Relaxed point defects in CdSnPSb (I212121)

Each is one defect in a periodic cell, named by the atoms that it adds and removes. Nearby atoms may have rearranged, and its site needn't be the most stable one. Unless it was free, the lattice is the bulk crystal's, which may come from another functional.

One P vacancy (Cd12P11Sb12Sn12, charge +3), relaxed in r2SCAN+rVV10:
47
Lattice="9.3976 3.0631 6.1474 9.3976 -3.0631 -6.1474 0 12.2522 0" pbc="T T T"
Cd 9.188 -1.204 -4.403
Cd 9.51 4.537 -4.362
P 7.559 5.967 -3.28
P 13.927 -0.063 -3.128
P 4.766 9.175 -3.061
P 11.157 3.025 -3.046
P 14.044 6.162 -2.995
P 7.677 0.113 -2.906
Sn 12.061 10.441 -2.659
Cd 15.68 1.376 -1.774
Cd 3.125 1.474 -1.762
Cd 3.169 7.572 -1.787
Cd 15.608 7.77 -1.754
Cd 9.62 1.468 -1.721
Sn 6.242 4.474 -1.679
Cd 8.918 7.27 -1.652
Sn 12.586 4.589 -1.604
Sn 6.209 10.704 -1.607
Sb 10.974 6.283 -0.075
Sb 13.51 9.565 -0.09
Sb 7.952 2.918 -0.017
Sb 14.165 2.941 0.002
Sb 1.6 3.026 0.02
Sb 4.863 6.245 0.004
Sb 7.91 9.213 0.013
Sb 11.568 11.849 -0.034
Sb 17.367 0.032 0.066
Sb 4.762 0.126 0.065
Sb 17.171 6.307 0.056
Sb 1.717 9.151 0.111
Sn 15.551 10.758 1.533
Sn 9.402 4.646 1.623
Sn 3.238 4.656 1.588
Sn 15.634 4.64 1.67
Sn 9.532 10.769 1.677
Cd 6.355 1.612 1.832
Cd 12.561 1.613 1.84
Cd 12.489 7.721 1.816
Cd 6.345 7.773 1.842
Sn 3.194 10.815 1.779
P 10.858 3.057 3.053
P 7.864 6.072 3.094
P 14.087 6.118 3.052
P 7.979 12.28 3.102
P 10.82 9.155 3.172
Sn 9.5 13.734 4.525
Sn 9.271 7.649 4.562

One P vacancy (Cd12P11Sb12Sn12, charge -3), relaxed in r2SCAN+rVV10:
47
Lattice="9.3976 3.0631 6.1474 9.3976 -3.0631 -6.1474 0 12.2522 0" pbc="T T T"
Cd 9.49 4.648 -4.43
Sn 12.281 7.831 -4.078
Cd 9.482 -1.914 -3.875
P 7.754 -0.009 -3.061
P 14.021 0.04 -3.052
P 4.724 3.061 -3.077
P 11.109 3.06 -3.081
P 7.751 6.124 -3.108
P 14.017 6.083 -3.105
P 4.868 9.189 -3.08
Cd 9.46 8.006 -2.252
Sn 12.284 10.548 -2.079
Cd 3.112 7.676 -1.873
Cd 15.692 1.539 -1.805
Cd 15.603 7.654 -1.764
Cd 9.484 1.471 -1.737
Cd 3.102 1.554 -1.665
Sn 6.252 4.606 -1.692
Sn 12.574 4.607 -1.637
Sn 6.266 10.744 -1.569
Sb 10.867 6.344 -0.25
Sb 13.989 9.222 -0.115
Sb 17.299 0.157 0.03
Sb 7.836 2.977 -0.041
Sb 14.085 2.953 0.027
Sb 4.686 6.234 -0.039
Sb 17.231 6.211 0.025
Sb 7.886 9.035 -0.033
Sb 1.705 9.222 -0.021
Sb 11.094 12.216 0.009
Sb 4.59 12.221 0.105
Sb 1.46 2.839 0.248
Sn 9.42 4.656 1.546
Sn 3.177 4.576 1.624
Sn 9.394 10.71 1.629
Sn 15.667 10.703 1.555
Sn 15.65 4.582 1.68
Cd 12.505 7.635 1.661
Cd 6.21 1.535 1.751
Cd 6.289 7.643 1.799
Cd 12.507 1.508 1.857
P 10.853 3.128 3.059
P 7.972 6.124 3.067
P 10.851 9.119 3.079
P 7.918 12.252 3.07
Sn 9.397 13.79 4.51
Sn 9.418 7.59 4.592

One P vacancy (Cd12P11Sb12Sn12, charge -1), relaxed in r2SCAN+rVV10:
47
Lattice="9.3976 3.0631 6.1474 9.3976 -3.0631 -6.1474 0 12.2522 0" pbc="T T T"
Cd 9.523 4.575 -4.501
Cd 9.39 -1.365 -4.141
Sn 12.169 7.698 -4.122
P 7.638 6.018 -3.288
P 4.736 3.055 -3.089
P 11.12 3.058 -3.08
P 4.835 9.187 -3.079
P 14.014 0.04 -2.974
P 7.668 0.081 -2.9
Sn 12.136 10.696 -2.044
Cd 9.269 7.428 -1.932
Cd 3.137 7.61 -1.906
Cd 15.57 7.649 -1.824
Cd 3.158 1.491 -1.697
Cd 9.506 1.549 -1.663
Cd 15.778 1.504 -1.717
Sn 6.247 4.566 -1.683
Sn 12.651 4.558 -1.682
Sn 6.18 10.725 -1.527
Sb 13.905 9.238 -0.239
Sb 10.998 6.194 -0.12
Sb 4.74 6.251 -0.054
Sb 1.725 9.123 -0.073
Sb 7.976 9.134 -0.116
Sb 14.134 2.939 0.04
Sb 7.795 2.964 0.003
Sb 17.199 6.228 -0.018
Sb 11.118 0.083 0.067
Sb 17.4 0.08 0.136
Sb 1.601 2.991 0.108
Sb 4.521 12.211 0.206
Sn 15.572 10.73 1.498
Sn 9.409 4.594 1.599
Sn 9.445 10.78 1.624
Sn 3.256 4.628 1.662
Sn 15.662 4.611 1.662
Cd 6.383 7.668 1.721
Cd 12.562 7.7 1.677
Cd 6.178 1.532 1.81
Cd 12.539 1.583 1.902
P 4.625 9.136 2.959
P 10.849 9.139 3.03
P 10.843 3.104 3.109
P 7.975 6.117 3.071
P 7.911 12.249 3.071
Sn 9.407 7.65 4.537
Sn 9.432 13.728 4.524

One P vacancy (Cd12P11Sb12Sn12, charge +2, atomic moments summing to 0.5 μB), relaxed in r2SCAN+rVV10:
47
Lattice="9.3976 3.0631 6.1474 9.3976 -3.0631 -6.1474 0 12.2522 0" pbc="T T T"
Cd 9.198 -1.212 -4.399
Cd 9.533 4.554 -4.389
P 7.564 5.949 -3.283
P 13.93 -0.059 -3.124
P 11.171 3.028 -3.056
P 14.059 6.137 -3.058
P 4.801 9.197 -3.05
P 7.689 0.126 -2.908
Sn 11.969 10.514 -2.686
Cd 15.678 1.387 -1.769
Cd 3.169 7.614 -1.786
Cd 15.589 7.744 -1.775
Cd 9.659 1.446 -1.722
Cd 3.132 1.469 -1.749
Sn 6.253 4.455 -1.675
Cd 8.927 7.261 -1.656
Sn 12.617 4.593 -1.626
Sn 6.227 10.731 -1.588
Sb 10.985 6.263 -0.085
Sb 13.483 9.589 -0.106
Sb 7.97 2.896 -0.023
Sb 14.156 2.946 0.014
Sb 1.596 3.036 0.014
Sb 4.863 6.237 -0.029
Sb 7.923 9.212 0.003
Sb 11.539 11.866 0.019
Sb 4.726 0.095 0.086
Sb 17.174 6.308 0.051
Sb 1.737 9.164 0.094
Sb 17.336 12.284 0.081
Sn 15.537 10.742 1.549
Sn 9.426 4.619 1.624
Sn 3.256 4.657 1.579
Sn 15.637 4.645 1.669
Sn 9.516 10.766 1.699
Cd 6.334 1.605 1.809
Cd 6.373 7.724 1.817
Cd 12.479 7.731 1.801
Cd 12.563 1.589 1.853
Sn 3.119 10.857 1.868
P 14.083 6.121 3.047
P 10.861 3.045 3.072
P 7.896 6.055 3.089
P 7.962 12.287 3.115
P 10.827 9.162 3.178
Sn 9.281 7.652 4.554
Sn 9.486 13.735 4.556

One P vacancy (Cd12P11Sb12Sn12, charge -2, atomic moments summing to 0.5 μB), relaxed in r2SCAN+rVV10:
47
Lattice="9.3976 3.0631 6.1474 9.3976 -3.0631 -6.1474 0 12.2522 0" pbc="T T T"
Cd 9.481 4.627 -4.441
Sn 12.236 7.745 -4.14
Cd 9.534 -1.832 -3.864
P 7.733 6.136 -3.156
P 4.745 3.06 -3.078
P 11.107 3.061 -3.079
P 4.844 9.188 -3.08
P 7.737 -0.022 -3.013
P 14.026 0.039 -3.018
Cd 9.514 7.928 -2.273
Sn 12.236 10.636 -2.017
Cd 3.117 7.647 -1.889
Cd 15.713 1.548 -1.762
Cd 15.598 7.66 -1.788
Cd 9.475 1.49 -1.725
Cd 3.108 1.555 -1.664
Sn 6.263 4.613 -1.693
Sn 12.588 4.602 -1.657
Sn 6.234 10.725 -1.551
Sb 10.88 6.311 -0.235
Sb 13.96 9.216 -0.151
Sb 7.94 9.038 -0.097
Sb 1.683 9.168 -0.059
Sb 7.816 2.973 -0.032
Sb 14.083 2.958 0.033
Sb 4.688 6.227 -0.043
Sb 17.209 6.215 0.017
Sb 11.076 12.273 0.048
Sb 17.346 0.152 0.092
Sb 4.565 12.226 0.14
Sb 1.478 2.871 0.233
Sn 15.633 10.718 1.536
Sn 3.191 4.583 1.645
Sn 9.412 4.64 1.554
Sn 9.401 10.711 1.63
Sn 15.662 4.572 1.681
Cd 12.51 7.632 1.659
Cd 6.205 1.529 1.776
Cd 6.314 7.636 1.756
Cd 12.512 1.539 1.878
P 4.626 9.148 3.006
P 10.852 3.136 3.073
P 7.972 6.124 3.069
P 10.851 9.111 3.067
P 7.917 12.25 3.069
Sn 9.4 13.789 4.509
Sn 9.412 7.607 4.587

One Cd vacancy (Cd11P12Sb12Sn12, charge -2), relaxed in r2SCAN+rVV10:
47
Lattice="9.3976 3.0631 6.1474 9.3976 -3.0631 -6.1474 0 12.2522 0" pbc="T T T"
Cd 9.395 4.579 -4.389
P 7.694 -0.158 -3.335
P 11.105 9.327 -3.305
P 11.063 3.007 -3.107
P 14.036 6.079 -3.087
P 7.74 6.163 -3.1
P 4.774 9.175 -3.071
P 14.073 0.011 -2.993
P 4.732 3.083 -3.006
Cd 9.3 1.371 -1.973
Cd 9.466 7.821 -1.959
Cd 3.104 7.647 -1.786
Cd 15.671 7.665 -1.794
Sn 6.274 4.628 -1.652
Sn 12.508 4.569 -1.674
Sn 12.548 10.661 -1.686
Sn 6.253 10.776 -1.703
Cd 15.816 1.442 -1.618
Cd 2.97 1.634 -1.64
Sb 10.934 0.049 -0.065
Sb 7.876 2.96 -0.077
Sb 10.964 6.281 -0.084
Sb 7.812 9.111 -0.057
Sb 4.697 0.091 -0.019
Sb 14.075 2.987 -0.019
Sb 4.65 6.153 0.034
Sb 17.207 6.155 -0.009
Sb 1.545 9.159 -0.033
Sb 14.155 9.161 0.026
Sb 17.564 0.38 0.341
Sb 1.271 2.713 0.342
Sn 3.108 4.453 1.638
Sn 9.432 4.608 1.587
Sn 3.176 10.702 1.647
Sn 9.381 10.707 1.641
Sn 15.751 10.858 1.588
Sn 15.586 4.606 1.686
Cd 12.497 1.506 1.767
Cd 6.276 1.553 1.775
Cd 6.306 7.595 1.78
Cd 12.537 7.685 1.782
P 10.87 3.081 3.064
P 7.965 6.08 3.086
P 10.829 9.153 3.098
P 7.947 12.287 3.088
Sn 9.475 7.532 4.601
Sn 9.314 13.925 4.572

One Sn vacancy (Cd12P12Sb12Sn11, charge -4), relaxed in r2SCAN+rVV10:
47
Lattice="9.3976 3.0631 6.1474 9.3976 -3.0631 -6.1474 0 12.2522 0" pbc="T T T"
Cd 9.383 4.57 -4.398
Cd 9.417 -1.562 -4.208
P 4.832 3.045 -3.083
P 11.062 3.037 -3.056
P 7.752 6.162 -3.063
P 7.711 -0.013 -2.979
P 11.109 9.174 -2.945
Cd 2.998 7.552 -1.947
Cd 3.118 1.519 -1.789
Cd 15.675 1.581 -1.763
Sn 12.531 4.631 -1.666
Cd 9.581 1.379 -1.609
Sn 6.279 4.613 -1.644
Cd 9.197 7.811 -1.595
Sn 6.279 10.544 -1.589
Sn 12.499 10.887 -1.543
Sb 17.202 6.175 -0.076
Sb 1.541 9.135 -0.058
Sb 14.117 9.08 -0.079
Sb 4.709 0.047 -0.03
Sb 7.84 2.969 -0.021
Sb 14.003 2.952 0.032
Sb 10.955 6.248 -0.001
Sb 4.72 6.304 -0.034
Sb 17.251 0.105 0.058
Sb 1.575 2.944 0.081
Sb 8.103 9.589 0.265
Sb 10.607 11.831 0.27
Cd 12.268 1.367 1.61
Sn 15.693 4.538 1.642
Sn 3.194 4.63 1.625
Sn 9.399 4.597 1.645
Cd 6.466 7.793 1.63
Sn 3.096 10.743 1.644
Sn 15.626 10.703 1.617
Cd 6.301 1.456 1.85
Cd 12.528 7.706 1.875
P 8.131 12.191 2.803
P 10.715 9.189 2.891
P 4.66 3.085 3.049
P 4.622 9.187 3.017
P 14.12 12.24 3.001
P 10.841 3.047 3.081
P 7.965 6.146 3.092
Cd 6.385 10.858 4.164
Sn 9.262 13.749 4.43
Sn 9.535 7.668 4.479

One Sn vacancy (Cd12P12Sb12Sn11, charge -2), relaxed in r2SCAN+rVV10:
47
Lattice="9.3976 3.0631 6.1474 9.3976 -3.0631 -6.1474 0 12.2522 0" pbc="T T T"
Cd 9.336 4.551 -4.404
Cd 9.447 -1.542 -4.319
P 7.737 0.003 -3.095
P 4.828 3.039 -3.067
P 11.041 3.04 -3.056
P 7.744 6.176 -3.079
P 14.054 6.154 -3.096
P 11.083 9.128 -3.069
P 13.929 0.019 -3.005
P 4.808 9.155 -3.039
Cd 15.779 7.855 -1.953
Cd 3.023 7.526 -1.904
Cd 3.148 1.481 -1.787
Cd 15.667 1.565 -1.805
Cd 9.418 1.462 -1.703
Sn 12.537 4.598 -1.665
Cd 9.302 7.756 -1.703
Sn 6.28 4.629 -1.648
Sn 6.423 10.632 -1.572
Sn 12.352 10.771 -1.548
Sb 17.156 6.161 -0.094
Sb 1.521 9.087 -0.064
Sb 14.08 9.101 -0.052
Sb 4.751 0.036 -0.009
Sb 17.249 0.119 0.008
Sb 13.951 2.852 0.015
Sb 1.633 3.001 0.037
Sb 7.756 2.965 0.024
Sb 10.996 6.238 -0.01
Sb 4.791 6.362 0.004
Sb 10.358 11.866 0.238
Sb 8.427 9.603 0.255
Sn 15.617 4.52 1.604
Sn 9.411 4.58 1.595
Sn 3.2 4.666 1.647
Sn 3.124 10.683 1.591
Sn 15.637 10.731 1.603
Cd 12.313 1.301 1.813
Cd 6.484 7.815 1.783
Cd 12.539 7.687 1.899
Cd 6.222 1.485 1.958
P 8.114 12.244 2.815
P 10.741 9.21 2.873
P 10.83 3.037 3.078
P 7.997 6.155 3.075
Sn 9.276 13.746 4.447
Sn 9.539 7.702 4.47

One Sn vacancy (Cd12P12Sb12Sn11, charge -3, atomic moments summing to 0.5 μB), relaxed in r2SCAN+rVV10:
47
Lattice="9.3976 3.0631 6.1474 9.3976 -3.0631 -6.1474 0 12.2522 0" pbc="T T T"
Cd 9.353 4.563 -4.404
Cd 9.437 -1.549 -4.283
P 4.835 3.042 -3.074
P 11.046 3.045 -3.055
P 7.743 6.165 -3.076
P 4.763 9.16 -3.083
P 7.733 -0.006 -3.041
P 13.978 0.023 -3.04
P 11.091 9.147 -3.019
Cd 15.779 7.828 -1.964
Cd 3.008 7.527 -1.916
Cd 3.144 1.498 -1.789
Cd 15.665 1.577 -1.781
Cd 9.49 1.428 -1.656
Sn 12.535 4.613 -1.663
Cd 9.26 7.775 -1.668
Sn 6.277 4.627 -1.641
Sn 6.36 10.586 -1.583
Sn 12.411 10.82 -1.543
Sb 17.181 6.163 -0.087
Sb 1.528 9.112 -0.063
Sb 14.093 9.09 -0.063
Sb 4.735 0.033 -0.019
Sb 17.243 0.112 0.031
Sb 13.974 2.9 0.03
Sb 7.789 2.969 0.009
Sb 10.975 6.241 -0.006
Sb 4.765 6.346 -0.003
Sb 1.615 2.978 0.053
Sb 8.269 9.574 0.242
Sb 10.489 11.873 0.258
Sn 15.658 4.528 1.623
Sn 9.405 4.586 1.621
Sn 3.195 4.658 1.639
Sn 3.116 10.703 1.616
Sn 15.626 10.717 1.611
Cd 12.29 1.317 1.724
Cd 6.506 7.825 1.701
Cd 6.244 1.479 1.914
Cd 12.533 7.688 1.889
P 8.116 12.231 2.814
P 10.726 9.199 2.874
P 4.646 9.195 3.033
P 10.84 3.043 3.082
P 7.981 6.147 3.086
Sn 9.27 13.754 4.44
Sn 9.539 7.684 4.469

One interstitial P atom (Cd12P13Sb12Sn12, charge +1), loosely relaxed in r2SCAN+rVV10:
49
Lattice="9.3976 3.0631 6.1474 9.3976 -3.0631 -6.1474 0 12.2522 0" pbc="T T T"
Cd 9.448 4.542 -4.388
Cd 9.158 -1.011 -4.298
P 10.474 8.398 -3.736
P 7.495 5.869 -3.245
P 11.117 3.062 -3.075
P 4.864 9.19 -3.073
P 7.503 0.246 -2.911
P 10.477 10 -2.389
Cd 3.23 7.552 -1.959
Cd 9.148 7.124 -1.859
Cd 15.847 1.546 -1.78
Cd 9.449 1.577 -1.765
Cd 15.689 7.653 -1.805
Cd 3.126 1.401 -1.722
Sn 6.102 4.486 -1.652
Sn 12.634 4.508 -1.642
Sn 6.306 10.674 -1.586
Sn 12.621 11.068 -1.525
Sb 1.612 8.881 -0.179
Sb 11.06 6.212 -0.096
Sb 8.032 9.073 -0.076
Sb 14.105 9.21 -0.099
Sb 14.177 2.899 0.017
Sb 7.815 3.007 -0.026
Sb 17.212 6.179 0.019
Sb 4.781 6.29 -0.018
Sb 17.423 0.11 0.076
Sb 1.671 2.977 0.09
Sb 4.708 12.228 0.097
Sb 11.012 0.312 0.18
Sn 3.211 10.38 1.523
Sn 9.452 4.615 1.58
Sn 3.24 4.681 1.64
Sn 15.507 4.697 1.648
Sn 9.461 10.775 1.64
Sn 15.696 10.762 1.587
Cd 12.516 7.787 1.717
Cd 6.295 1.532 1.8
Cd 6.449 7.652 1.777
Cd 12.624 1.641 1.965
P 10.835 3.088 3.097
P 4.731 3.179 3.056
P 8.062 6.128 3.072
P 13.952 6.124 3.068
P 4.721 9.076 3.085
P 10.839 9.168 3.053
P 7.936 12.251 3.073
Sn 9.458 13.728 4.505
Sn 9.457 7.635 4.565

One interstitial P atom (Cd12P13Sb12Sn12, charge +3), loosely relaxed in r2SCAN+rVV10:
49
Lattice="9.3976 3.0631 6.1474 9.3976 -3.0631 -6.1474 0 12.2522 0" pbc="T T T"
Sb 8.593 9.139 -5.527
Cd 9.485 4.452 -4.426
Cd 9.205 -0.532 -4.146
P 10.33 8.3 -3.72
P 7.393 5.675 -3.359
P 14.061 0.054 -3.059
P 11.172 3.061 -3.072
P 14.061 6.07 -3.089
P 4.906 9.19 -3.078
P 7.394 0.451 -2.793
P 10.325 10.078 -2.43
Cd 9.204 6.661 -2.005
Cd 3.237 7.562 -2.027
Cd 15.738 1.634 -1.912
Cd 15.619 7.676 -1.809
Cd 3.085 1.355 -1.731
Cd 9.48 1.674 -1.717
Sn 6.049 4.42 -1.647
Sn 12.705 4.462 -1.625
Sn 6.358 10.687 -1.627
Sn 12.528 11.044 -1.434
Sb 8.593 9.242 -0.617
Sb 1.585 8.825 -0.232
Sb 11.108 6.16 -0.095
Sb 4.841 6.359 -0.08
Sb 14.11 9.234 -0.068
Sb 7.758 2.985 0.008
Sb 17.161 6.207 -0.011
Sb 14.238 2.832 0.082
Sb 1.714 3.026 0.093
Sb 4.713 12.205 0.062
Sb 10.981 0.357 0.228
Sn 3.133 10.39 1.427
Sn 9.444 4.586 1.549
Sn 3.307 4.727 1.625
Sn 15.451 4.774 1.641
Sn 15.753 10.753 1.62
Cd 12.478 7.833 1.724
Sn 9.423 10.805 1.668
Cd 6.219 1.512 1.805
Cd 6.344 7.553 1.914
Cd 12.628 1.629 2.024
P 10.781 3.06 3.095
P 8.092 6.125 3.076
P 13.845 6.126 3.07
P 10.786 9.191 3.053
P 7.849 12.254 3.072
Sn 9.423 13.696 4.483
Sn 9.449 7.665 4.599

One interstitial P atom (Cd12P13Sb12Sn12, charge -1), loosely relaxed in r2SCAN+rVV10:
49
Lattice="9.3976 3.0631 6.1474 9.3976 -3.0631 -6.1474 0 12.2522 0" pbc="T T T"
Cd 9.471 -1.493 -4.339
Cd 9.577 4.297 -4.146
P 7.25 5.128 -3.619
P 7.706 -0.045 -3.092
P 14.01 6.077 -3.092
P 11.288 9.315 -3.14
P 11.292 2.837 -3.044
P 7.244 7.027 -2.567
Cd 15.709 1.583 -1.965
Cd 9.578 7.85 -2.032
Cd 2.915 1.224 -1.773
Cd 9.471 1.398 -1.842
Cd 3.117 7.661 -1.767
Sn 6.092 4 -1.717
Cd 15.652 7.508 -1.706
Sn 12.57 4.543 -1.648
Sn 6.241 10.736 -1.614
Sn 12.763 10.659 -1.529
Sb 4.952 6.131 -0.274
Sb 17.239 0.249 -0.064
Sb 14.103 2.881 -0.068
Sb 10.89 6.192 -0.142
Sb 7.927 9.118 -0.064
Sb 11.029 -0.008 -0.017
Sb 4.71 0.087 0.036
Sb 7.841 2.721 0.026
Sb 1.632 2.978 -0.017
Sb 17.322 6.109 0.024
Sb 1.493 9.023 0.111
Sb 14.347 9.092 0.235
Sn 3.372 4.558 1.494
Sn 9.253 4.601 1.517
Sn 15.637 4.488 1.575
Sn 3.173 10.675 1.611
Cd 12.309 1.743 1.743
Cd 12.513 7.562 1.73
Cd 6.259 7.716 1.665
Sn 9.425 10.693 1.657
Sn 15.49 11.224 1.677
Cd 6.321 1.383 1.929
P 7.907 6.198 2.941
P 13.908 5.722 2.992
P 4.716 3.011 3.056
P 10.557 3.016 3.059
P 10.897 9.142 3.057
P 13.91 12.563 3.119
P 7.909 12.085 3.172
Sn 9.423 7.59 4.455
Sn 9.255 13.678 4.601

One interstitial P atom (Cd12P13Sb12Sn12, charge -3), loosely relaxed in r2SCAN+rVV10:
49
Lattice="9.3976 3.0631 6.1474 9.3976 -3.0631 -6.1474 0 12.2522 0" pbc="T T T"
Cd 9.413 -1.636 -4.232
Cd 9.509 4.073 -3.674
P 7.197 4.994 -3.605
P 11.416 9.329 -3.222
P 7.675 -0.131 -3.109
P 11.371 2.706 -2.783
P 7.326 6.946 -2.6
Cd 9.64 7.901 -2.148
Cd 15.727 1.643 -1.85
Cd 15.684 7.565 -1.848
Cd 3.032 7.682 -1.774
Cd 9.345 1.221 -1.72
Sn 5.844 4.079 -1.693
Cd 2.764 1.245 -1.63
Sn 12.71 4.534 -1.589
Sn 6.237 10.715 -1.586
Sn 12.738 10.728 -1.558
Sb 4.796 6.17 -0.157
Sb 10.892 6.172 -0.24
Sb 17.703 6.509 -0.219
Sb 17.281 0.145 -0.091
Sb 7.735 2.82 -0.062
Sb 7.958 9.06 -0.103
Sb 4.63 12.252 0.042
Sb 11.116 0.087 0.067
Sb 1.442 3.014 0.069
Sb 14.41 3.168 0.093
Sb 1.098 8.611 0.099
Sb 14.335 9.106 0.111
Sn 9.287 4.569 1.477
Sn 3.031 10.468 1.49
Sn 3.265 4.535 1.551
Cd 12.537 7.539 1.607
Sn 9.436 10.709 1.585
Cd 12.544 1.883 1.722
Cd 6.333 7.652 1.693
Sn 15.511 11.145 1.681
Cd 6.219 1.471 1.812
Sn 15.87 4.973 1.786
P 11 9.162 2.879
P 10.595 2.961 3.006
P 7.983 6.154 2.963
P 4.654 9.116 3.01
P 7.857 12.162 2.971
P 4.74 3.093 3.085
P 13.67 5.754 3.07
P 13.928 12.511 3.135
Sn 9.515 7.702 4.331
Sn 9.271 13.578 4.51

One interstitial P atom (Cd12P13Sb12Sn12, charge -2, atomic moments summing to 0.5 μB), loosely relaxed in r2SCAN+rVV10:
49
Lattice="9.3976 3.0631 6.1474 9.3976 -3.0631 -6.1474 0 12.2522 0" pbc="T T T"
Cd 9.394 -1.466 -4.451
Cd 9.623 4.222 -3.841
P 7.281 5.093 -3.579
P 11.309 9.41 -3.272
P 7.685 -0.048 -3.109
P 14.052 6.079 -3.098
P 11.355 2.695 -2.885
P 7.236 7.031 -2.593
Cd 9.576 7.927 -2.237
Cd 15.766 1.555 -1.942
Cd 2.895 1.176 -1.817
Cd 9.36 1.361 -1.748
Sn 6.049 4.009 -1.698
Sn 12.604 4.549 -1.654
Cd 15.66 7.481 -1.655
Cd 3.057 7.674 -1.716
Sn 6.232 10.709 -1.631
Sn 12.707 10.714 -1.582
Sb 4.909 6.135 -0.254
Sb 10.884 6.299 -0.341
Sb 17.259 0.094 -0.107
Sb 14.15 2.901 -0.06
Sb 1.63 2.982 -0.07
Sb 7.977 9.096 -0.127
Sb 11.029 0.025 0.024
Sb 4.723 0.086 0.019
Sb 7.846 2.848 0.08
Sb 17.392 6.193 0.115
Sb 14.248 9.119 0.164
Sb 1.484 8.879 0.33
Sn 3.351 4.537 1.505
Sn 9.375 4.74 1.504
Sn 15.646 4.545 1.578
Cd 6.283 7.744 1.625
Sn 3.191 10.663 1.605
Cd 12.457 7.554 1.675
Sn 9.413 10.682 1.656
Sn 15.443 11.186 1.652
Cd 12.324 1.819 1.772
Cd 6.37 1.376 1.917
P 7.887 6.232 2.932
P 4.746 3.008 3.043
P 13.874 5.739 2.979
P 10.489 3.008 3.052
P 10.889 9.14 3.053
P 13.88 12.545 3.118
P 7.894 12.038 3.192
Sn 9.384 7.628 4.462
Sn 9.394 13.518 4.618

One interstitial Sb atom (Cd12P12Sb13Sn12, charge +1), relaxed in r2SCAN+rVV10:
49
Lattice="9.3976 3.0631 6.1474 9.3976 -3.0631 -6.1474 0 12.2522 0" pbc="T T T"
Cd 8.785 -1.134 -4.519
Cd 9.539 4.428 -4.393
Sb 11.381 9.575 -3.367
P 7.436 5.656 -3.335
P 11.23 3.058 -3.059
P 4.893 9.19 -3.034
P 7.5 0.31 -2.945
P 9.078 9.245 -2.509
Cd 9.093 6.769 -1.902
Cd 9.459 1.62 -1.849
Cd 3.185 7.686 -1.819
Cd 15.722 7.72 -1.779
Sn 12.758 4.53 -1.651
Cd 3.017 1.453 -1.646
Sn 6.063 4.403 -1.639
Sn 6.234 10.806 -1.588
Sn 12.807 11.055 -1.477
Sb 17.16 0.051 -0.109
Sb 11.084 6.201 -0.138
Sb 8.058 9.213 -0.132
Sb 11.014 0.266 0.03
Sb 14.24 2.912 0.025
Sb 7.839 2.961 -0.032
Sb 4.743 6.221 -0.036
Sb 17.213 6.212 0.025
Sb 1.627 9.06 0.017
Sb 14.115 9.153 0.003
Sb 1.49 2.995 0.111
Sb 4.674 12.296 0.119
Sn 9.548 4.529 1.543
Sn 3.216 4.586 1.624
Sn 15.473 4.764 1.662
Cd 6.541 7.452 1.674
Sn 3.366 10.421 1.715
Sn 15.711 10.704 1.661
Sn 9.506 10.84 1.656
Cd 6.345 1.505 1.818
Cd 12.443 7.782 1.761
Cd 12.646 1.54 1.873
P 4.805 3.199 3.034
P 8.21 6.119 3.006
P 10.925 3.024 3.072
P 13.867 6.102 3.098
P 4.962 9.007 3.057
P 10.88 9.276 3.09
P 8.01 12.279 3.114
Cd 6.435 4.758 4.204
Sn 9.471 7.725 4.532
Sn 9.489 13.795 4.547

One interstitial Sb atom (Cd12P12Sb13Sn12, charge -1), loosely relaxed in r2SCAN+rVV10:
49
Lattice="9.3976 3.0631 6.1474 9.3976 -3.0631 -6.1474 0 12.2522 0" pbc="T T T"
Cd 9.832 4.202 -4.426
Cd 9.458 -1.488 -4.328
Sb 7.333 5.137 -3.688
P 7.696 -0.061 -3.073
P 13.977 6.084 -3.093
P 11.292 9.352 -3.146
P 11.309 2.777 -3.02
P 7.184 7.293 -2.471
Cd 9.609 7.863 -2.054
Cd 15.705 1.624 -1.987
Cd 2.872 1.168 -1.771
Cd 9.447 1.395 -1.829
Cd 3.159 7.647 -1.839
Sn 12.552 4.535 -1.652
Cd 15.626 7.473 -1.692
Sn 5.998 3.93 -1.59
Sn 6.222 10.73 -1.599
Sn 12.813 10.609 -1.487
Sb 4.91 6.132 -0.229
Sb 10.892 6.207 -0.153
Sb 17.232 0.297 -0.081
Sb 14.09 2.885 -0.066
Sb 7.929 9.116 -0.063
Sb 4.717 0.114 0.041
Sb 1.647 2.955 -0.004
Sb 17.32 6.026 -0.001
Sb 1.585 9.103 -0.007
Sb 11.02 12.214 -0.032
Sb 7.828 2.682 0.074
Sb 14.461 9.037 0.347
Sn 3.391 4.512 1.527
Sn 9.228 4.625 1.485
Sn 15.621 4.461 1.611
Sn 3.174 10.714 1.617
Cd 12.236 1.762 1.705
Cd 12.521 7.541 1.745
Cd 6.245 7.754 1.667
Sn 9.412 10.696 1.671
Sn 15.459 11.327 1.664
Cd 6.319 1.351 1.987
P 7.9 6.22 2.914
P 10.499 3.028 3.035
P 13.873 5.682 3.026
P 10.905 9.133 3.046
P 4.734 3.005 3.083
P 13.862 12.629 3.103
P 7.902 12.052 3.219
Sn 9.46 7.55 4.428
Sn 9.212 13.703 4.593
